Relaxed structures: P21/m ZrSe3(001) on C2/c BiVO4(010)

4 cells of ZrSe3(001) on 3 of BiVO4(010), with [010] along [102]; the film is strained by +0.1% and −3.8% in the plane and +2.2% along its normal. The learned potential PET-MAD placed the film on the substrate, for up to three pairs of terminations. DFT then relaxed up to 6 Å on each side of the interface, with the rest of the substrate held and the rest of the film rigid, and the same atoms of each slab alone.

The interface (24 Bi, 96 O, 72 Se, 24 V and 24 Zr atoms), relaxed in r2SCAN+rVV10:
240
Lattice="5.112 5.1177 0 -10.2192 5.1177 0 0 0 64" pbc="T T F"
O -4.593 3.979 6.867
O 0.517 3.979 6.867
O -8.202 6.263 6.862
O -3.092 6.263 6.862
O 2.019 6.263 6.862
O -4.592 9.097 6.867
Bi -1.269 2.562 7.838
V -8.943 5.119 7.804
V -3.833 5.119 7.804
V 1.277 5.119 7.804
Bi -6.378 7.68 7.838
Bi -1.268 7.68 7.838
O -0.035 0.831 8.71
O -7.614 4.291 8.691
O -2.504 4.291 8.691
O 2.606 4.291 8.691
O -5.144 5.949 8.71
O -0.033 5.949 8.71
O -2.525 1.801 9.65
O -5.131 3.322 9.643
O -0.02 3.321 9.643
O -7.634 6.919 9.65
O -2.524 6.919 9.65
O -5.129 8.439 9.643
V -3.831 2.558 10.545
V 1.279 2.558 10.545
Bi -6.384 5.117 10.547
Bi -1.274 5.117 10.547
Bi 3.837 5.117 10.547
V -3.83 7.675 10.545
O 0.594 1.327 11.491
O -3.151 3.794 11.485
O 1.96 3.794 11.485
O -4.515 6.445 11.491
O 0.595 6.445 11.491
O -3.149 8.912 11.485
O -1.99 1.288 12.593
O -5.674 3.829 12.593
O -0.564 3.829 12.593
O -7.099 6.406 12.593
O -1.988 6.406 12.593
O -5.672 8.947 12.593
V -1.277 2.559 13.515
Bi -8.942 5.118 13.51
Bi -3.831 5.118 13.51
Bi 1.279 5.118 13.51
V -6.386 7.677 13.515
V -1.275 7.677 13.515
O 0 1.835 14.431
O -2.554 3.282 14.431
O 2.557 3.282 14.431
O -5.109 6.953 14.431
O 0.002 6.953 14.431
O -2.552 8.4 14.431
O -5.109 4.394 15.47
O 0.001 4.394 15.47
O -7.663 5.841 15.47
O -2.553 5.841 15.47
O 2.557 5.841 15.47
O -5.108 9.512 15.47
Bi -3.832 2.559 16.39
Bi 1.278 2.559 16.39
V -6.386 5.118 16.386
V -1.276 5.118 16.386
V 3.834 5.118 16.386
Bi -3.83 7.677 16.39
O -0.564 1.271 17.307
O -7.1 3.847 17.307
O -1.989 3.847 17.307
O 3.121 3.847 17.307
O -5.673 6.388 17.307
O -0.563 6.388 17.307
O -4.544 3.847 18.375
O 0.566 3.847 18.375
O -8.228 6.388 18.375
O -3.118 6.388 18.375
O 1.992 6.388 18.375
O -4.543 8.965 18.375
Bi -1.277 2.559 19.292
V -8.942 5.118 19.297
V -3.831 5.118 19.297
V 1.279 5.118 19.297
Bi -6.386 7.677 19.292
Bi -1.275 7.677 19.292
O 0.001 0.724 20.213
O -7.665 4.394 20.213
O -2.554 4.394 20.213
O 2.556 4.394 20.213
O -5.108 5.841 20.213
O 0.002 5.841 20.213
O -2.555 1.835 21.252
O -5.109 3.282 21.252
O 0.001 3.282 21.252
O -7.664 6.953 21.252
O -2.553 6.953 21.252
O -5.107 8.4 21.252
V -3.832 2.559 22.168
V 1.278 2.559 22.168
Bi -6.386 5.118 22.173
Bi -1.276 5.118 22.173
Bi 3.834 5.118 22.173
V -3.83 7.676 22.168
O 0.565 1.288 23.09
O -3.119 3.83 23.09
O 1.992 3.83 23.09
O -4.543 6.406 23.09
O 0.567 6.406 23.09
O -3.117 8.947 23.09
O -1.954 1.331 24.209
O -5.698 3.794 24.182
O -0.587 3.796 24.189
O -7.07 6.443 24.209
O -1.959 6.448 24.201
O -5.701 8.914 24.189
V -1.278 2.573 25.147
Bi -8.951 5.117 25.135
Bi -3.836 5.115 25.125
Bi 1.278 5.114 25.136
V -6.393 7.689 25.143
V -1.279 7.689 25.138
O -2.586 3.32 26.029
O 2.524 3.315 26.034
O -5.094 6.91 26.048
O 0.017 6.909 26.046
O -2.58 8.441 26.026
O 0.019 1.792 26.056
O -5.097 4.278 26.936
O 0.008 4.272 26.936
O -7.758 5.935 27.025
O -2.643 5.941 27.005
O 2.474 5.94 27.024
O -5.108 9.393 26.952
V -6.378 5.13 27.849
V -1.28 5.12 27.841
Bi -3.897 2.535 27.864
Bi 1.214 2.528 27.875
V 3.836 5.128 27.872
Bi -3.892 7.649 27.86
O -0.461 1.165 28.788
O -7.043 4.001 28.837
O -1.972 3.991 28.818
O -5.571 6.292 28.763
O -0.479 6.274 28.763
O 3.142 4.008 28.853
Se -7.84 6.747 31.439
Se -2.376 1.274 31.503
Se -4.043 2.94 31.461
Se 0.161 3.869 31.455
Se -3.663 7.692 31.46
Se -5.321 9.363 31.55
Se -6.175 5.101 31.621
Se -1.51 5.516 31.597
Zr -1.925 3.384 33.174
Zr -8.315 4.676 33.188
Zr 0.627 5.949 33.178
Zr -5.766 7.242 33.184
Se -0.009 1.478 34.123
Se 2.538 4.032 34.123
Se -3.843 5.314 34.129
Se -1.289 7.87 34.131
Se -3.21 2.116 35.201
Se -0.647 4.665 35.205
Se -7.042 5.961 35.212
Se -4.477 8.508 35.209
Zr 1.265 2.754 36.148
Zr -5.123 4.033 36.148
Zr 3.821 5.313 36.148
Zr -2.567 6.592 36.148
Se -2.962 4.535 37.825
Se -9.35 5.814 37.825
Se -0.406 7.093 37.825
Se -6.794 8.373 37.825
Se -0.88 2.245 37.854
Se 1.676 4.804 37.854
Se -4.712 6.083 37.854
Se -2.156 8.642 37.854
Se -3.213 2.209 41.148
Se -0.657 4.768 41.148
Se -7.045 6.048 41.148
Se -4.489 8.606 41.148
Se 1.437 2.495 41.169
Se -4.951 3.774 41.169
Se 3.993 5.054 41.169
Se -2.394 6.333 41.169
Zr -2.803 4.267 42.849
Zr -9.191 5.546 42.849
Zr -0.247 6.826 42.849
Zr -6.634 8.105 42.849
Se -0.887 2.349 43.795
Se 1.669 4.907 43.795
Se -4.718 6.187 43.795
Se -2.162 8.746 43.795
Se -4.078 2.988 44.871
Se -1.522 5.547 44.871
Se -7.909 6.826 44.871
Se -5.353 9.385 44.871
Zr 0.392 3.628 45.818
Zr -5.996 4.908 45.818
Zr 2.948 6.187 45.818
Zr -3.44 7.466 45.818
Se -0.004 1.571 47.494
Se -1.753 3.119 47.523
Se 2.553 4.129 47.494
Se -8.141 4.399 47.523
Se -3.835 5.409 47.494
Se 0.803 5.678 47.523
Se -5.585 6.957 47.523
Se -1.279 7.968 47.494
Se -4.086 3.083 50.817
Se 0.564 3.369 50.838
Se -5.823 4.649 50.838
Se -1.53 5.642 50.817
Se 3.121 5.928 50.838
Se -7.918 6.922 50.817
Se -3.267 7.207 50.838
Se -5.362 9.48 50.817
Zr 0.156 1.303 52.518
Zr 2.712 3.861 52.518
Zr -3.675 5.141 52.518
Zr -1.119 7.7 52.518
Se -1.758 3.223 53.469
Se -8.146 4.502 53.469
Se 0.798 5.781 53.469
Se -5.59 7.061 53.469
Se 1.436 2.582 54.527
Se -4.951 3.861 54.527
Se 3.992 5.14 54.527
Se -2.395 6.42 54.527
Zr -3.038 1.943 55.489
Zr -0.482 4.502 55.489
Zr -6.87 5.781 55.489
Zr -4.314 8.34 55.489
Se -0.926 2.394 57.161
Se -7.314 3.673 57.161
Se -2.587 4.052 57.168
Se 1.63 4.953 57.161
Se -8.974 5.331 57.168
Se -4.758 6.232 57.161
Se -0.031 6.611 57.168
Se -6.418 7.89 57.168

The strained slab of P21/m ZrSe3(001) alone (72 Se and 24 Zr atoms), relaxed in r2SCAN+rVV10:
96
Lattice="5.112 5.1177 0 -10.2192 5.1177 0 0 0 40.32" pbc="T T F"
Se -2.359 1.294 7.336
Se -4.023 2.954 7.332
Se 0.198 3.853 7.336
Se -6.19 5.133 7.336
Se -1.467 5.513 7.332
Se -7.855 6.792 7.332
Se -3.634 7.691 7.336
Se -5.299 9.351 7.332
Zr -1.913 3.405 9.006
Zr -8.301 4.684 9.006
Zr 0.643 5.964 9.006
Zr -5.745 7.243 9.006
Se 0.002 1.486 9.955
Se 2.558 4.044 9.955
Se -3.83 5.324 9.955
Se -1.274 7.883 9.955
Se -3.192 2.125 11.033
Se -0.636 4.684 11.033
Se -7.023 5.963 11.033
Se -4.467 8.522 11.033
Zr 1.279 2.765 11.977
Zr -5.109 4.044 11.977
Zr 3.835 5.324 11.977
Zr -2.553 6.603 11.977
Se -0.866 2.256 13.682
Se -2.948 4.545 13.653
Se 1.69 4.815 13.682
Se -9.336 5.825 13.653
Se -4.697 6.094 13.682
Se -0.392 7.104 13.653
Se -6.779 8.384 13.653
Se -2.141 8.653 13.682
Se -3.199 2.22 16.976
Se 1.452 2.506 16.997
Se -4.936 3.785 16.997
Se -0.643 4.779 16.976
Se 4.008 5.064 16.997
Se -7.03 6.058 16.976
Se -2.38 6.344 16.997
Se -4.475 8.617 16.976
Zr -2.788 4.277 18.677
Zr -9.176 5.557 18.677
Zr -0.232 6.836 18.677
Zr -6.62 8.116 18.677
Se -0.872 2.359 19.623
Se -7.26 3.639 19.623
Se 1.684 4.918 19.623
Se -4.704 6.198 19.623
Se -4.063 2.998 20.7
Se -1.507 5.557 20.7
Se -7.895 6.837 20.7
Se -5.339 9.396 20.7
Zr -2.15 1.08 21.646
Zr 0.406 3.639 21.646
Zr -5.981 4.918 21.646
Zr -3.425 7.477 21.646
Se 0.011 1.581 23.322
Se 2.567 4.14 23.322
Se -3.821 5.42 23.322
Se -1.265 7.978 23.322
Se -1.738 3.13 23.351
Se -8.126 4.409 23.351
Se 0.818 5.689 23.351
Se -5.57 6.968 23.351
Se -4.072 3.094 26.645
Se -1.516 5.653 26.645
Se -7.903 6.932 26.645
Se -5.347 9.491 26.645
Se 0.579 3.38 26.666
Se -5.809 4.659 26.666
Se 3.135 5.939 26.666
Se -3.253 7.218 26.666
Zr 0.171 1.313 28.346
Zr 2.727 3.872 28.346
Zr -3.661 5.152 28.346
Zr -1.105 7.71 28.346
Se -1.744 3.233 29.297
Se -8.131 4.513 29.297
Se 0.812 5.792 29.297
Se -5.575 7.072 29.297
Se 1.451 2.592 30.355
Se -4.937 3.872 30.355
Se 4.007 5.151 30.355
Se -2.381 6.43 30.355
Zr -3.024 1.954 31.317
Zr -0.468 4.512 31.317
Zr -6.855 5.792 31.317
Zr -4.299 8.351 31.317
Se -0.911 2.405 32.989
Se -7.299 3.684 32.989
Se -2.572 4.063 32.996
Se 1.645 4.964 32.989
Se -8.96 5.342 32.996
Se -4.743 6.243 32.989
Se -0.016 6.622 32.996
Se -6.404 7.901 32.996

The interface (24 Bi, 96 O, 72 Se, 24 V and 24 Zr atoms), relaxed in r2SCAN+rVV10:
240
Lattice="5.112 5.1177 0 -10.2192 5.1177 0 0 0 64" pbc="T T F"
O -2.704 1.825 6.914
O -4.987 3.328 6.943
O 0.123 3.328 6.943
O -7.813 6.943 6.914
O -2.702 6.943 6.914
O -4.986 8.445 6.943
V -3.836 2.559 7.869
V 1.275 2.559 7.869
Bi -6.378 5.098 7.901
Bi -1.267 5.098 7.901
Bi 3.843 5.098 7.901
V -3.834 7.677 7.869
O 0.452 1.229 8.755
O -3 3.873 8.767
O 2.111 3.873 8.767
O -4.657 6.346 8.755
O 0.453 6.346 8.755
O -2.998 8.99 8.767
O -2.035 1.259 9.712
O -5.629 3.86 9.713
O -0.518 3.86 9.713
O -7.144 6.377 9.712
O -2.034 6.377 9.712
O -5.627 8.977 9.713
V -1.28 2.558 10.611
Bi -8.939 5.119 10.615
Bi -3.829 5.119 10.615
Bi 1.282 5.119 10.615
V -6.389 7.675 10.611
V -1.278 7.675 10.611
O -0.042 1.871 11.552
O -2.513 3.245 11.557
O 2.597 3.245 11.557
O -5.151 6.989 11.552
O -0.04 6.989 11.552
O -2.512 8.363 11.557
O -5.109 4.394 12.643
O 0.001 4.394 12.643
O -7.663 5.841 12.643
O -2.553 5.841 12.643
O 2.557 5.841 12.643
O -5.108 9.512 12.643
Bi -3.832 2.559 13.564
Bi 1.278 2.559 13.564
V -6.386 5.118 13.559
V -1.276 5.118 13.559
V 3.834 5.118 13.559
Bi -3.83 7.677 13.564
O -0.564 1.271 14.481
O -7.1 3.847 14.481
O -1.989 3.847 14.481
O 3.121 3.847 14.481
O -5.673 6.388 14.481
O -0.563 6.388 14.481
O -4.544 3.847 15.549
O 0.566 3.847 15.549
O -8.228 6.388 15.549
O -3.118 6.388 15.549
O 1.992 6.388 15.549
O -4.543 8.965 15.549
Bi -1.277 2.559 16.466
V -8.942 5.118 16.471
V -3.831 5.118 16.471
V 1.279 5.118 16.471
Bi -6.386 7.677 16.466
Bi -1.275 7.677 16.466
O 0.001 0.724 17.387
O -7.665 4.394 17.387
O -2.554 4.394 17.387
O 2.556 4.394 17.387
O -5.108 5.841 17.387
O 0.002 5.841 17.387
O -2.555 1.835 18.425
O -5.109 3.282 18.425
O 0.001 3.282 18.425
O -7.664 6.953 18.425
O -2.553 6.953 18.425
O -5.107 8.4 18.425
V -3.832 2.559 19.342
V 1.278 2.559 19.342
Bi -6.386 5.118 19.347
Bi -1.276 5.118 19.347
Bi 3.834 5.118 19.347
V -3.83 7.676 19.342
O 0.565 1.288 20.263
O -3.119 3.83 20.263
O 1.992 3.83 20.263
O -4.543 6.406 20.263
O 0.567 6.406 20.263
O -3.117 8.947 20.263
O -1.99 1.288 21.331
O -5.674 3.829 21.331
O -0.564 3.829 21.331
O -7.099 6.406 21.331
O -1.988 6.406 21.331
O -5.672 8.947 21.331
Bi -8.942 5.118 22.248
Bi -3.831 5.118 22.248
Bi 1.279 5.118 22.248
V -1.277 2.559 22.253
V -6.386 7.677 22.253
V -1.275 7.677 22.253
O 0 1.835 23.169
O -2.554 3.282 23.169
O 2.557 3.282 23.169
O -5.109 6.953 23.169
O 0.002 6.953 23.169
O -2.552 8.4 23.169
O -5.15 4.422 24.251
O -0.041 4.435 24.254
O -7.621 5.802 24.267
O -2.513 5.808 24.267
O 2.609 5.795 24.271
O -5.154 9.547 24.253
Bi -3.836 2.563 25.199
Bi 1.271 2.571 25.188
V -6.376 5.121 25.203
V -1.272 5.126 25.206
V 3.846 5.122 25.217
Bi -3.844 7.687 25.2
O -0.522 1.321 26.091
O -7.155 3.83 26.119
O -2.052 3.835 26.105
O 3.061 3.821 26.117
O -5.633 6.42 26.092
O -0.537 6.435 26.104
O -4.674 3.812 27.01
O 0.423 3.835 27.007
O -4.695 8.976 26.996
O -8.123 6.499 27.079
O -3.031 6.498 27.09
O 2.112 6.46 27.071
Bi -1.295 2.608 27.937
V -8.966 5.145 27.912
V -3.836 5.114 27.919
V 1.281 5.113 27.917
Bi -6.432 7.746 27.938
Bi -1.312 7.737 27.918
O -7.835 4.333 28.836
O -2.673 4.325 28.832
O 2.419 4.286 28.842
O 0.113 0.747 28.869
O -4.979 5.783 28.89
O 0.159 5.835 28.877
Se 0.055 3.711 31.41
Se 2.655 6.28 31.435
Se -7.919 6.63 31.399
Se -4.135 2.811 31.463
Se -1.579 5.394 31.544
Se -3.745 7.544 31.472
Se -5.421 9.194 31.467
Se -6.288 4.949 31.571
Zr -2.022 3.26 33.141
Zr -8.426 4.545 33.145
Zr 0.553 5.806 33.135
Zr -5.852 7.091 33.15
Se -0.107 1.343 34.081
Se 2.45 3.893 34.081
Se -3.936 5.176 34.094
Se -1.381 7.733 34.091
Se -3.3 1.977 35.163
Se -0.736 4.535 35.164
Se -7.139 5.817 35.172
Se -4.574 8.374 35.171
Zr 1.171 2.617 36.109
Zr -5.216 3.897 36.109
Zr 3.727 5.176 36.109
Zr -2.66 6.455 36.109
Se -0.974 2.108 37.814
Se -3.056 4.398 37.786
Se 1.583 4.667 37.814
Se -9.443 5.677 37.786
Se -4.805 5.947 37.814
Se -0.5 6.957 37.786
Se -6.887 8.236 37.786
Se -2.249 8.505 37.814
Se -3.307 2.072 41.109
Se 1.344 2.358 41.13
Se -5.044 3.638 41.13
Se -0.751 4.631 41.109
Se 3.9 4.917 41.13
Se -7.138 5.911 41.109
Se -2.488 6.196 41.13
Se -4.582 8.47 41.109
Zr -2.896 4.13 42.81
Zr -9.284 5.409 42.81
Zr -0.34 6.689 42.81
Zr -6.728 7.968 42.81
Se -0.98 2.212 43.756
Se 1.576 4.771 43.756
Se -4.811 6.05 43.756
Se -2.255 8.609 43.756
Se -4.171 2.851 44.832
Se -1.615 5.41 44.832
Se -8.002 6.689 44.832
Se -5.447 9.248 44.832
Zr 0.299 3.491 45.778
Zr -6.089 4.771 45.778
Zr 2.855 6.05 45.778
Zr -3.533 7.33 45.778
Se -0.097 1.434 47.455
Se -1.846 2.982 47.483
Se 2.459 3.993 47.455
Se -8.234 4.262 47.483
Se -3.928 5.272 47.455
Se 0.71 5.541 47.483
Se -5.678 6.821 47.483
Se -1.372 7.831 47.455
Se -4.179 2.947 50.778
Se 0.471 3.232 50.799
Se -5.916 4.512 50.799
Se -1.623 5.505 50.778
Se 3.027 5.791 50.799
Se -8.011 6.785 50.778
Se -3.36 7.071 50.799
Se -5.455 9.344 50.778
Zr 0.063 1.166 52.479
Zr 2.619 3.725 52.479
Zr -3.769 5.004 52.479
Zr -1.213 7.563 52.479
Se -1.851 3.086 53.43
Se -8.239 4.365 53.43
Se 0.705 5.645 53.43
Se -5.683 6.924 53.43
Se 1.343 2.445 54.488
Se -5.045 3.724 54.488
Se 3.899 5.003 54.488
Se -2.488 6.283 54.488
Zr -3.131 1.806 55.45
Zr -0.575 4.365 55.45
Zr -6.963 5.644 55.45
Zr -4.407 8.203 55.45
Se -1.019 2.257 57.122
Se -2.68 3.915 57.128
Se 1.537 4.816 57.122
Se -9.068 5.195 57.128
Se -4.851 6.096 57.122
Se -0.124 6.474 57.128
Se -6.511 7.753 57.128
Se -2.295 8.654 57.122
